Relaxed structures from a DFT study of an O vacancy holding one H in amorphous In-Ga oxide (In:Ga = 1:1)

They can include metastable forms and reference structures, such as a clean host or a free molecule. Learned potentials proposed many of the starting structures, and made any amorphous part.

A periodic cell (Ga36HIn36O107, charge -1), relaxed in HSE06:
180
Lattice="13.1439 0 0 0 13.1439 0 0 0 13.1439" pbc="T T T"
O 2.601 2.165 0.024
In 10.492 7.427 0.169
O 5.992 7.757 0.215
O 3.811 12.724 0.171
O 12.955 4.057 0.362
Ga 12.785 9.981 0.391
In 2.732 10.824 0.441
O 12.706 0.924 0.519
O 9.587 5.497 0.532
Ga 7.952 0.308 0.601
Ga 5.42 3.627 0.618
In 7.438 6.347 0.646
In 8.014 10.098 0.75
O 11.393 11.381 0.894
O 12.171 6.483 1.013
Ga 8.323 3.123 1.066
O 7.034 4.393 1.136
O 8.748 8.124 1.075
O 0.92 11.23 1.293
In 0.839 2.463 1.376
O 3.396 7.499 1.364
In 11.313 4.446 1.547
In 3.711 0.987 1.706
O 7.391 1.678 1.716
O 7.914 12 1.751
Ga 12.013 12.894 1.766
O 9.892 3.042 1.917
O 4.73 2.775 2.03
In 5.241 8.44 2.006
O 12.497 9.057 2
O 4.176 10.44 2.059
O 10.368 0.384 2.529
O 1.895 1.017 2.599
O 6.841 9.686 2.582
O 6.77 6.877 2.703
O 1.817 3.803 2.765
O 12.347 2.751 2.898
O 5.271 0.349 2.972
In 6.051 11.622 2.984
In 12.3 7.341 3.087
In 2.689 6.945 3.245
In 8.406 8.237 3.249
O 9.61 9.998 3.155
In 0.386 10.458 3.166
Ga 6.069 2.094 3.325
O 4.152 5.413 3.339
Ga 10.636 2.065 3.388
O 12.716 12.379 3.394
O 11.554 5.288 3.498
O 1.98 8.972 3.515
In 9.377 12.007 3.513
O 6.702 3.889 3.726
Ga 5.98 5.547 3.731
Ga 3.301 3.838 3.834
O 0.817 6.366 3.824
Ga 3.509 10.109 3.775
O 10.334 7.459 4.034
O 4.411 8.305 3.988
In 0.288 4.266 4.147
In 1.272 0.101 4.297
O 2.204 11.34 4.38
O 4.469 2.618 4.549
O 9.664 3.524 4.586
Ga 10.137 5.558 4.692
O 12.657 9.209 4.736
O 7.496 11.968 4.709
O 7.348 1.776 4.795
O 4.963 10.882 4.773
O 8.305 5.696 4.887
In 10.576 9.462 4.961
O 10.76 1.242 5.097
Ga 7.861 3.668 5.149
O 8.168 8.723 5.282
O 10.474 11.537 5.272
O 2.26 4.268 5.408
O 5.718 6.109 5.496
In 1.416 8.927 5.532
Ga 4.569 7.54 5.713
Ga 7.078 0.319 5.809
O 2.623 0.633 5.829
O 12.765 3.309 5.84
O 2.752 7.205 5.755
In 6.764 10.222 5.826
Ga 11.449 12.921 5.96
Ga 4.111 1.718 6.06
O 0.14 13.039 6.067
O 5.287 0.298 6.244
In 10.809 2.97 6.309
In 7.484 6.944 6.301
O 10.658 5.179 6.439
In 3.742 11.876 6.364
Ga 2.392 5.596 6.66
O 5.823 8.45 6.691
O 2.8 10.002 6.732
O 7.264 4.031 6.957
O 10.689 8.93 6.996
O 0.785 8.426 7.403
Ga 1.187 0.604 7.483
O 7.811 13.082 7.483
O 9.368 2.33 7.63
In 0.699 3.214 7.609
O 5.363 11.194 7.647
O 10.959 0.019 7.74
O 4.199 2.577 7.694
O 3.912 5.738 7.671
O 7.729 10.083 7.706
O 1.004 5.293 7.823
Ga 12.25 8.7 7.933
In 5.395 4.327 7.967
Ga 9.155 9.024 8.006
O 8.544 7.235 8.057
O 2.95 13.085 8.2
Ga 2.399 8.988 8.271
In 10.754 5.47 8.407
Ga 9.328 0.538 8.479
Ga 8.209 3.413 8.554
Ga 6.442 12.401 8.553
In 5.846 9.411 8.672
O 11.979 3.738 8.753
O 12.004 7.045 8.888
O 4.06 8.389 8.858
O 0.422 12.684 8.852
Ga 4.055 1.228 9.082
O 5.828 0.788 9.33
O 5.889 6.066 9.346
O 12.023 9.841 9.329
O 9.084 4.837 9.429
In 11.69 11.995 9.404
O 6.62 3.421 9.541
Ga 3.919 6.562 9.467
Ga 0.576 6.102 9.598
O 2.005 7.264 9.603
O 1.894 10.03 9.671
O 9.567 12.116 9.662
O 9.305 9.186 9.836
In 2.083 12.011 9.876
O 8.73 1.614 9.988
In 7.826 7.004 10.049
O 6.764 11.309 10.045
H 0.889 4.63 10.266
O 3.708 4.838 10.302
Ga 12.173 2.91 10.381
Ga 8.526 10.8 10.414
O 3.23 1.985 10.517
O 6.532 8.601 10.463
O 11.483 1.16 10.639
In 11.315 8.323 10.618
O 3.926 12.671 10.668
In 6.838 1.744 10.96
In 5.654 4.741 11.076
O 0.551 2.383 11.21
O 9.841 6.913 11.236
In 2.32 8.694 11.187
O 12.854 6.639 11.288
In 2.302 3.647 11.409
Ga 9.878 1.766 11.52
O 10.853 3.463 11.533
O 3.987 7.419 11.509
O 12.025 11.978 11.489
In 9.341 4.807 11.633
O 7.434 5.744 11.703
O 1.454 12.86 11.689
Ga 12.957 0.571 11.826
In 5.398 11.836 11.819
Ga 2.989 0.738 11.934
Ga 5.413 8.793 11.956
O 3.913 10.033 11.955
O 5.544 2.877 12.098
O 9.07 10.786 12.201
O 6.773 0.173 12.34
O 8.464 2.849 12.343
O 11.463 9.069 12.511
Ga 10.513 11.884 12.507
O 2.003 5.462 12.669
O 1.267 9.399 12.73
O 9.603 0.379 12.786
Ga 0.193 5.751 12.836
O 6.308 10.294 12.797
Ga 3.534 6.418 13.044
O 4.833 5.191 13.051

A periodic cell (Ga36HIn36O107, charge +1), relaxed in r2SCAN:
180
Lattice="13.1439 0 0 0 13.1439 0 0 0 13.1439" pbc="T T T"
O 13.09 4.071 0.017
O 3.813 12.71 0.114
In 10.399 7.431 0.158
O 5.665 7.512 0.155
Ga 12.762 9.977 0.361
In 2.729 10.746 0.415
Ga 5.155 3.563 0.506
Ga 7.967 0.4 0.63
O 12.781 0.873 0.575
O 9.417 5.513 0.575
In 7.389 6.392 0.643
In 8.053 10.178 0.816
O 12.061 6.373 0.941
O 11.442 11.415 0.879
O 6.741 4.438 0.97
O 8.668 8.161 1.044
Ga 8.154 3.258 1.062
In 0.915 2.425 1.343
In 11.272 4.34 1.312
O 0.942 11.227 1.342
O 3.422 7.782 1.413
In 3.721 0.878 1.712
O 7.298 1.754 1.709
O 7.941 12.088 1.787
Ga 12.042 12.903 1.845
O 9.762 3.077 1.877
O 12.48 8.997 1.941
O 4.586 2.796 2.043
In 5.29 8.609 1.968
O 4.225 10.613 2.111
O 10.387 0.409 2.52
O 1.923 1.035 2.65
O 1.812 3.843 2.647
O 12.297 2.809 2.671
O 6.787 6.921 2.665
O 6.902 9.732 2.651
O 5.277 0.398 3.024
In 12.259 7.283 3.023
In 6.099 11.683 3.047
O 9.635 10.022 3.106
In 0.266 10.432 3.14
O 4.146 5.459 3.182
In 2.725 7.1 3.247
Ga 6.064 2.141 3.317
Ga 10.593 2.118 3.333
In 8.427 8.222 3.252
O 11.55 5.248 3.422
In 9.388 12.045 3.55
O 12.758 12.395 3.477
Ga 3.376 3.819 3.613
O 6.78 3.932 3.6
Ga 5.958 5.562 3.627
O 1.999 9.245 3.592
O 0.847 6.418 3.727
Ga 3.594 10.245 3.831
In 0.274 4.316 3.993
O 10.357 7.432 4.028
O 4.429 8.386 3.978
In 1.315 0.172 4.396
O 4.533 2.719 4.557
O 9.712 3.475 4.568
Ga 10.21 5.51 4.703
O 2.61 11.671 4.662
O 7.33 1.826 4.819
O 12.652 9.245 4.754
O 5.13 10.834 4.836
O 7.545 12.038 4.758
O 8.391 5.65 4.923
O 10.856 1.202 5.047
In 10.551 9.443 4.955
Ga 7.874 3.699 5.102
O 2.32 4.346 5.315
O 8.281 8.697 5.309
O 10.452 11.523 5.308
O 5.761 6.146 5.372
O 12.864 3.151 5.642
O 2.774 7.28 5.635
In 1.42 9.021 5.584
Ga 4.626 7.57 5.691
Ga 7.038 0.372 5.846
In 6.904 10.213 5.846
O 2.254 1.355 5.931
Ga 4.077 1.765 6.023
Ga 11.473 12.877 5.961
O 0.178 12.821 6.141
O 5.197 0.318 6.19
In 10.902 2.904 6.267
In 7.502 6.879 6.326
In 3.856 11.742 6.434
O 10.801 5.072 6.47
Ga 2.447 5.732 6.587
O 5.91 8.429 6.689
In 1.368 3.144 6.856
O 7.234 4.063 6.919
O 2.756 9.975 6.884
O 10.716 8.984 6.987
O 0.794 8.262 7.372
O 7.816 0.031 7.521
O 4.02 5.826 7.508
Ga 1.146 0.145 7.635
O 9.47 2.378 7.686
O 4.055 2.551 7.718
O 1.104 5.104 7.676
O 5.462 11.202 7.695
O 11.054 0.072 7.766
O 7.785 10.062 7.765
Ga 12.276 8.678 7.879
In 5.312 4.267 8.022
O 8.678 7.159 8.046
Ga 9.207 8.986 8.019
O 2.958 12.89 8.087
Ga 2.361 8.83 8.348
O 0.845 1.853 8.399
Ga 9.393 0.562 8.507
Ga 8.198 3.47 8.453
In 10.695 5.49 8.458
Ga 6.509 12.411 8.628
In 5.845 9.377 8.663
O 11.977 7.066 8.79
O 4.079 8.317 8.753
O 0.5 12.204 8.957
Ga 3.998 1.063 9.093
H 1.417 1.923 9.199
O 5.817 0.809 9.332
Ga 0.414 5.942 9.308
O 5.972 6.071 9.291
O 12.027 9.757 9.321
In 11.653 11.809 9.304
Ga 3.982 6.555 9.409
O 6.687 3.362 9.529
O 9.064 4.785 9.465
O 1.99 6.947 9.464
O 9.558 12.019 9.546
O 12.312 4.539 9.627
O 1.795 9.659 9.846
O 9.294 9.112 9.872
O 3.864 4.706 9.992
In 7.834 7.045 10.033
O 8.968 1.532 10.117
O 6.776 11.331 10.125
In 2.168 11.612 10.074
O 2.867 1.868 10.333
Ga 8.524 10.75 10.403
O 6.54 8.643 10.485
In 11.345 8.264 10.613
O 3.914 12.678 10.604
O 12.032 1.635 11.042
In 6.951 1.716 10.966
In 5.69 4.698 11.039
Ga 12.593 3.459 11.182
O 13.001 6.841 11.199
O 9.861 6.853 11.235
In 2.42 3.769 11.289
In 1.825 8.094 11.312
O 3.959 7.431 11.364
O 11.829 12.043 11.402
Ga 10.061 1.876 11.644
In 9.243 4.801 11.634
O 7.359 5.798 11.698
O 1.441 12.778 11.705
Ga 2.957 0.711 11.886
Ga 5.302 8.78 11.89
O 3.943 10.145 11.903
In 5.413 11.786 11.896
Ga 12.916 0.289 11.96
O 5.454 2.782 12.001
O 10.856 3.594 11.987
O 9.016 10.828 12.209
O 8.397 2.862 12.34
O 6.811 0.14 12.363
O 11.399 9.073 12.512
O 1.183 9.564 12.586
Ga 10.43 11.911 12.565
O 4.216 4.897 12.793
Ga 0.226 5.925 12.812
O 1.922 6.452 12.785
O 9.663 0.462 12.851
O 6.257 10.134 12.959
O 2.589 2.115 13.106
Ga 3.759 6.64 13.121

A periodic cell (Ga36HIn36O107, charge +1), relaxed in HSE06:
180
Lattice="13.1439 0 0 0 13.1439 0 0 0 13.1439" pbc="T T T"
O 13.056 4.084 0.016
In 10.389 7.426 0.144
O 3.801 12.72 0.111
O 5.692 7.563 0.165
Ga 12.779 9.954 0.368
In 2.741 10.745 0.412
Ga 5.195 3.587 0.526
Ga 7.958 0.394 0.626
O 12.801 0.862 0.592
O 9.421 5.525 0.562
In 7.382 6.398 0.644
In 8.031 10.176 0.783
O 12.054 6.383 0.94
O 11.477 11.415 0.862
O 6.787 4.442 1.002
O 8.673 8.17 1.039
Ga 8.181 3.248 1.054
In 0.921 2.424 1.35
In 11.276 4.363 1.324
O 3.439 7.752 1.437
O 0.971 11.184 1.353
In 3.725 0.891 1.7
O 7.327 1.754 1.713
O 7.952 12.076 1.777
O 9.789 3.081 1.866
Ga 12.064 12.886 1.852
O 4.602 2.789 2.031
In 5.288 8.593 1.991
O 12.491 8.991 1.954
O 4.23 10.592 2.113
O 10.416 0.392 2.538
O 6.902 9.736 2.618
O 1.939 1.038 2.651
O 12.306 2.83 2.666
O 1.808 3.833 2.665
O 6.795 6.923 2.674
O 5.293 0.387 2.979
In 12.248 7.282 3.022
In 6.104 11.677 3.041
O 9.648 10.021 3.128
In 0.279 10.413 3.145
O 4.138 5.457 3.227
In 8.438 8.245 3.23
Ga 6.058 2.135 3.314
Ga 10.61 2.117 3.321
In 2.723 7.093 3.255
O 11.542 5.258 3.43
In 9.389 12.035 3.54
O 12.804 12.377 3.466
Ga 3.365 3.818 3.642
O 6.747 3.932 3.635
Ga 5.956 5.57 3.643
O 2.003 9.248 3.626
O 0.842 6.425 3.713
Ga 3.596 10.252 3.833
In 0.267 4.328 3.981
O 10.353 7.435 4.032
O 4.414 8.386 3.979
In 1.343 0.163 4.391
O 4.506 2.68 4.544
O 9.697 3.472 4.561
Ga 10.2 5.513 4.713
O 2.647 11.69 4.667
O 7.55 12.039 4.75
O 7.316 1.818 4.815
O 12.655 9.246 4.765
O 5.147 10.825 4.829
O 10.883 1.218 5.042
O 8.387 5.64 4.954
In 10.562 9.448 4.962
Ga 7.86 3.691 5.112
O 2.314 4.335 5.327
O 8.267 8.706 5.279
O 10.471 11.531 5.283
O 5.766 6.174 5.38
O 12.834 3.21 5.64
In 1.412 8.985 5.595
O 2.783 7.263 5.662
Ga 4.625 7.591 5.682
Ga 7.025 0.367 5.841
In 6.915 10.221 5.83
O 2.239 1.373 5.931
Ga 4.066 1.752 6.03
Ga 11.477 12.884 5.955
O 0.181 12.839 6.125
O 5.186 0.301 6.175
In 10.878 2.912 6.247
In 7.504 6.923 6.294
In 3.864 11.723 6.44
O 10.775 5.068 6.483
Ga 2.471 5.705 6.601
O 5.903 8.457 6.669
In 1.323 3.147 6.841
O 7.224 4.006 6.929
O 2.754 9.959 6.866
O 10.689 8.984 6.993
O 0.778 8.283 7.391
O 7.804 0.047 7.521
O 4.025 5.759 7.537
Ga 1.146 0.143 7.622
O 9.503 2.388 7.71
O 4.097 2.521 7.727
O 1.116 5.098 7.684
O 7.768 10.089 7.741
O 5.437 11.207 7.731
O 11.046 0.048 7.757
Ga 12.249 8.667 7.883
In 5.332 4.232 8.042
O 8.582 7.21 8.049
Ga 9.177 9.005 8.03
O 2.952 12.887 8.07
Ga 2.366 8.83 8.345
O 0.853 1.849 8.384
Ga 9.395 0.559 8.506
Ga 8.208 3.466 8.46
In 10.738 5.433 8.474
In 5.829 9.371 8.638
Ga 6.516 12.407 8.635
O 4.079 8.281 8.717
O 11.959 7.054 8.789
O 0.491 12.196 8.936
Ga 4 1.043 9.09
H 1.427 1.914 9.177
Ga 0.417 5.953 9.311
O 5.943 6.033 9.325
O 12.018 9.749 9.323
In 11.65 11.801 9.303
O 5.812 0.789 9.363
O 9.069 4.805 9.448
Ga 3.974 6.532 9.407
O 6.701 3.36 9.542
O 1.989 6.949 9.469
O 9.565 12.023 9.539
O 12.335 4.532 9.617
O 1.841 9.665 9.849
O 9.292 9.139 9.871
O 3.834 4.701 10.043
In 7.792 7.03 10.024
O 8.96 1.526 10.117
O 6.794 11.345 10.133
In 2.143 11.622 10.066
O 2.861 1.846 10.321
O 6.51 8.632 10.447
Ga 8.533 10.769 10.415
In 11.331 8.264 10.613
O 3.888 12.665 10.602
In 6.95 1.724 10.972
O 12.031 1.647 11.072
In 5.668 4.698 11.061
Ga 12.58 3.465 11.19
In 2.349 3.733 11.212
O 12.999 6.838 11.191
O 9.847 6.868 11.232
In 1.827 8.095 11.309
O 3.953 7.454 11.379
O 11.815 12.069 11.389
Ga 10.052 1.884 11.637
In 9.229 4.818 11.629
O 7.353 5.801 11.7
O 1.424 12.78 11.688
Ga 2.936 0.705 11.886
O 10.833 3.611 11.932
Ga 5.308 8.799 11.887
O 3.953 10.157 11.93
In 5.405 11.805 11.876
Ga 12.909 0.296 11.971
O 5.484 2.804 12.024
O 9.042 10.831 12.215
O 8.406 2.87 12.336
O 6.798 0.153 12.365
O 11.419 9.044 12.515
O 1.191 9.558 12.58
Ga 10.44 11.924 12.575
O 9.657 0.466 12.85
O 4.307 4.952 12.837
Ga 0.222 5.93 12.808
O 1.915 6.465 12.79
O 6.286 10.171 12.89
O 2.562 2.112 13.095
Ga 3.751 6.654 13.118

A periodic cell (Ga36HIn36O107, charge +1), relaxed in r2SCAN:
180
Lattice="13.1439 0 0 0 13.1439 0 0 0 13.1439" pbc="T T T"
In 10.346 7.427 0.142
O 5.636 7.502 0.159
O 3.78 12.745 0.168
O 0.098 4.116 0.325
Ga 12.752 9.945 0.404
In 2.723 10.707 0.428
O 12.765 0.896 0.545
Ga 5.173 3.489 0.515
O 9.369 5.522 0.586
In 7.359 6.364 0.639
Ga 8.015 0.408 0.656
In 8.055 10.178 0.844
O 12.023 6.393 0.855
O 11.438 11.417 0.921
O 6.72 4.411 1
Ga 8.155 3.26 1.077
O 8.638 8.16 1.06
In 11.283 4.226 1.173
O 0.925 11.207 1.317
In 0.925 2.426 1.367
O 3.347 7.722 1.389
O 7.316 1.742 1.74
In 3.744 0.803 1.844
O 7.949 12.085 1.808
Ga 12.038 12.94 1.845
O 9.746 3.085 1.912
O 4.614 2.708 2.038
In 5.257 8.585 1.964
O 12.452 9.015 2.014
O 4.203 10.598 2.115
O 10.368 0.411 2.521
O 1.896 0.969 2.641
O 12.288 2.727 2.717
O 6.748 6.919 2.662
O 6.875 9.712 2.663
O 1.825 3.758 2.763
In 12.232 7.204 2.909
O 5.308 0.361 3.12
O 9.6 10.025 3.131
In 6.126 11.654 3.076
O 4.115 5.459 3.234
In 0.263 10.474 3.166
Ga 6.069 2.135 3.331
Ga 10.576 2.117 3.348
O 11.505 5.216 3.341
In 2.689 7.108 3.272
In 8.417 8.2 3.264
O 12.768 12.444 3.478
O 6.747 3.929 3.628
Ga 5.937 5.563 3.638
O 1.991 9.264 3.619
In 9.392 12.054 3.573
O 0.812 6.399 3.712
Ga 3.338 3.856 3.765
Ga 3.579 10.27 3.846
In 0.204 4.29 3.954
O 10.386 7.447 4.014
O 4.414 8.384 3.959
In 1.287 0.229 4.461
O 4.516 2.695 4.577
O 9.684 3.492 4.572
Ga 10.187 5.518 4.638
O 2.592 11.704 4.692
O 7.536 12.03 4.787
O 7.308 1.838 4.862
O 8.363 5.691 4.852
In 10.575 9.455 4.944
O 12.676 9.454 4.878
O 5.107 10.826 4.867
O 10.8 1.214 5.071
Ga 7.867 3.713 5.106
O 8.267 8.679 5.319
O 10.45 11.541 5.325
O 2.334 4.357 5.401
O 5.735 6.138 5.396
O 12.823 3.188 5.648
In 1.427 9.101 5.63
O 2.772 7.325 5.652
Ga 4.627 7.593 5.673
In 6.897 10.198 5.849
Ga 7.02 0.369 5.869
O 2.226 1.424 6.028
Ga 11.455 12.906 5.99
Ga 4.063 1.788 6.071
O 5.175 0.322 6.232
O 0.156 12.957 6.209
In 10.867 2.938 6.269
In 7.501 6.861 6.322
O 10.76 5.119 6.409
In 3.835 11.769 6.476
Ga 2.44 5.783 6.605
O 5.9 8.426 6.7
In 1.269 3.224 6.927
O 7.287 4.149 6.931
O 10.68 9.009 6.989
O 2.753 10.019 6.952
O 0.775 8.321 7.404
O 7.837 0.011 7.523
O 1.049 5.22 7.642
O 3.988 5.809 7.562
Ga 1.089 0.359 7.739
O 9.444 2.392 7.679
O 11.04 0.096 7.796
O 4.181 2.552 7.759
O 7.752 10.078 7.777
O 5.424 11.21 7.758
Ga 12.249 8.747 7.873
In 5.364 4.31 7.983
Ga 9.181 9.007 8.03
O 8.672 7.164 8.056
O 2.939 12.965 8.152
In 10.592 5.592 8.37
Ga 2.335 8.862 8.405
Ga 9.39 0.593 8.534
Ga 8.207 3.477 8.492
O 0.83 2.058 8.589
Ga 6.575 12.355 8.648
In 5.822 9.366 8.682
O 11.91 7.127 8.781
O 4.056 8.312 8.778
O 0.485 12.296 8.976
Ga 4.13 1.053 9.07
Ga 0.33 6.006 9.257
O 5.946 6.045 9.299
O 12.024 9.801 9.338
In 11.649 11.855 9.339
O 5.916 0.767 9.365
O 12.244 4.517 9.361
Ga 3.946 6.55 9.425
O 1.94 6.996 9.448
O 6.673 3.35 9.524
O 9.057 4.812 9.483
O 9.546 12.055 9.592
H 2.147 2.029 9.729
O 9.296 9.14 9.878
O 1.818 9.731 9.909
In 2.196 11.706 10.027
O 9.005 1.599 10.13
O 3.778 4.775 10.12
In 7.811 6.999 10.055
Ga 13.054 3.07 10.237
O 6.784 11.297 10.166
O 2.976 1.974 10.275
O 6.518 8.603 10.493
Ga 8.542 10.764 10.451
In 11.311 8.292 10.613
O 3.943 12.788 10.666
O 12.009 1.601 10.857
In 7.003 1.714 11.001
In 5.67 4.652 11.035
O 12.965 6.784 11.157
O 9.824 6.869 11.23
In 1.787 8.064 11.298
O 3.914 7.479 11.401
O 11.859 12.04 11.439
In 2.385 3.966 11.546
O 1.449 12.898 11.642
Ga 10.13 1.943 11.666
In 9.298 4.781 11.654
O 7.35 5.738 11.702
Ga 12.901 0.346 11.926
Ga 5.29 8.797 11.904
O 3.954 10.202 11.916
In 5.429 11.811 11.933
Ga 2.979 0.756 11.952
O 5.429 2.731 11.988
O 10.897 3.591 12.155
O 9.039 10.831 12.248
O 6.847 0.131 12.397
O 8.373 2.858 12.358
O 1.958 6.115 12.545
O 11.404 9.068 12.524
Ga 10.452 11.924 12.597
O 1.202 9.386 12.72
O 9.697 0.485 12.843
O 4.241 4.862 12.847
Ga 0.171 5.828 12.766
O 2.561 2.24 13.017
O 6.261 10.129 12.973
Ga 3.74 6.608 13.106

A periodic cell (Ga36HIn36O107, charge +1), relaxed in HSE06:
180
Lattice="13.1439 0 0 0 13.1439 0 0 0 13.1439" pbc="T T T"
In 10.335 7.421 0.128
O 5.654 7.537 0.171
O 3.755 12.759 0.172
O 0.089 4.123 0.332
Ga 12.766 9.919 0.409
In 2.734 10.698 0.431
Ga 5.197 3.503 0.521
O 12.791 0.89 0.559
O 9.357 5.54 0.573
In 7.351 6.366 0.643
Ga 8.005 0.398 0.65
In 8.035 10.175 0.806
O 12.007 6.39 0.851
O 11.474 11.417 0.901
O 6.747 4.411 1.019
Ga 8.169 3.249 1.069
O 8.644 8.172 1.055
In 11.279 4.226 1.155
O 0.95 11.162 1.326
In 0.935 2.438 1.371
O 3.36 7.684 1.413
O 7.341 1.737 1.742
O 7.964 12.069 1.796
Ga 12.065 12.925 1.847
In 3.751 0.793 1.853
O 9.76 3.091 1.906
O 4.636 2.678 2.012
In 5.251 8.561 1.988
O 12.465 8.998 2.02
O 4.205 10.571 2.116
O 10.402 0.394 2.537
O 1.912 0.985 2.648
O 6.874 9.71 2.624
O 12.29 2.743 2.708
O 6.755 6.917 2.672
O 1.817 3.757 2.788
In 12.214 7.193 2.905
O 5.33 0.338 3.087
In 6.142 11.639 3.076
In 8.427 8.225 3.243
O 9.614 10.023 3.155
In 0.272 10.449 3.168
Ga 6.064 2.126 3.324
Ga 10.589 2.116 3.336
O 4.106 5.456 3.282
In 2.683 7.098 3.282
O 11.491 5.224 3.352
O 12.816 12.42 3.462
In 9.4 12.045 3.563
O 6.714 3.926 3.657
Ga 5.936 5.569 3.657
O 0.803 6.401 3.695
O 1.997 9.267 3.652
Ga 3.319 3.858 3.804
Ga 3.584 10.275 3.85
In 0.182 4.295 3.937
O 10.377 7.45 4.016
O 4.4 8.377 3.962
In 1.31 0.217 4.456
O 4.48 2.65 4.555
O 9.668 3.487 4.568
Ga 10.172 5.52 4.647
O 2.635 11.727 4.693
O 7.545 12.025 4.782
O 7.293 1.826 4.854
O 8.355 5.678 4.881
O 12.681 9.446 4.881
O 5.126 10.812 4.86
In 10.587 9.459 4.951
O 10.827 1.232 5.066
Ga 7.853 3.702 5.112
O 8.249 8.685 5.291
O 10.473 11.55 5.3
O 2.341 4.346 5.432
O 5.744 6.16 5.409
O 12.798 3.249 5.649
In 1.419 9.069 5.641
O 2.777 7.309 5.676
Ga 4.625 7.605 5.67
In 6.906 10.201 5.842
Ga 7.009 0.362 5.862
O 2.211 1.433 6.037
Ga 11.46 12.915 5.983
Ga 4.052 1.774 6.074
O 5.165 0.305 6.218
O 0.159 12.976 6.191
In 10.848 2.947 6.251
In 7.507 6.901 6.299
O 10.726 5.117 6.424
In 3.844 11.753 6.481
Ga 2.458 5.766 6.628
O 5.894 8.445 6.688
In 1.233 3.234 6.919
O 7.279 4.086 6.938
O 2.755 10.004 6.932
O 10.662 9.015 6.995
O 0.762 8.346 7.424
O 7.823 0.025 7.524
O 3.994 5.758 7.588
Ga 1.094 0.369 7.72
O 9.477 2.396 7.7
O 1.058 5.222 7.657
O 11.031 0.072 7.786
O 4.22 2.531 7.755
O 7.74 10.087 7.76
O 5.406 11.212 7.785
Ga 12.229 8.745 7.883
In 5.388 4.284 7.988
Ga 9.162 9.017 8.041
O 8.614 7.192 8.06
O 2.938 12.964 8.144
In 10.617 5.562 8.385
Ga 2.343 8.87 8.405
Ga 9.392 0.588 8.531
Ga 8.218 3.465 8.498
O 0.825 2.063 8.572
In 5.81 9.361 8.663
Ga 6.576 12.354 8.651
O 11.894 7.125 8.787
O 4.056 8.288 8.757
O 0.478 12.298 8.947
Ga 4.13 1.046 9.066
Ga 0.332 6.018 9.266
O 5.93 6.014 9.315
O 12.017 9.8 9.345
In 11.651 11.853 9.334
O 5.905 0.75 9.391
O 12.255 4.525 9.364
Ga 3.943 6.532 9.42
O 6.685 3.346 9.531
O 9.063 4.817 9.475
O 1.939 7.007 9.453
O 9.553 12.06 9.582
H 2.152 2.025 9.722
O 9.299 9.164 9.877
O 1.862 9.75 9.91
In 7.777 6.985 10.045
In 2.172 11.73 10.014
O 8.999 1.595 10.131
Ga 13.07 3.077 10.23
O 3.76 4.787 10.166
O 6.799 11.307 10.167
O 2.977 1.966 10.261
O 6.492 8.589 10.462
Ga 8.551 10.784 10.457
In 11.297 8.296 10.614
O 3.918 12.782 10.674
O 12.013 1.64 10.879
In 7.001 1.717 11.003
In 5.659 4.648 11.042
O 12.97 6.788 11.156
O 9.81 6.88 11.223
In 1.797 8.071 11.29
O 3.907 7.498 11.421
O 11.843 12.083 11.422
In 2.352 3.967 11.533
O 1.43 12.922 11.615
Ga 10.118 1.957 11.665
In 9.28 4.796 11.653
O 7.339 5.743 11.701
Ga 12.893 0.372 11.931
Ga 5.296 8.808 11.904
O 3.964 10.21 11.947
In 5.419 11.825 11.911
Ga 2.96 0.76 11.954
O 5.454 2.75 11.996
O 10.867 3.611 12.159
O 9.063 10.841 12.249
O 6.832 0.139 12.396
O 8.372 2.864 12.351
O 1.957 6.097 12.543
O 11.416 9.042 12.527
Ga 10.463 11.941 12.603
O 1.211 9.373 12.714
O 9.692 0.493 12.845
Ga 0.168 5.833 12.765
O 4.282 4.885 12.867
O 6.289 10.159 12.904
O 2.532 2.262 12.988
Ga 3.733 6.608 13.104
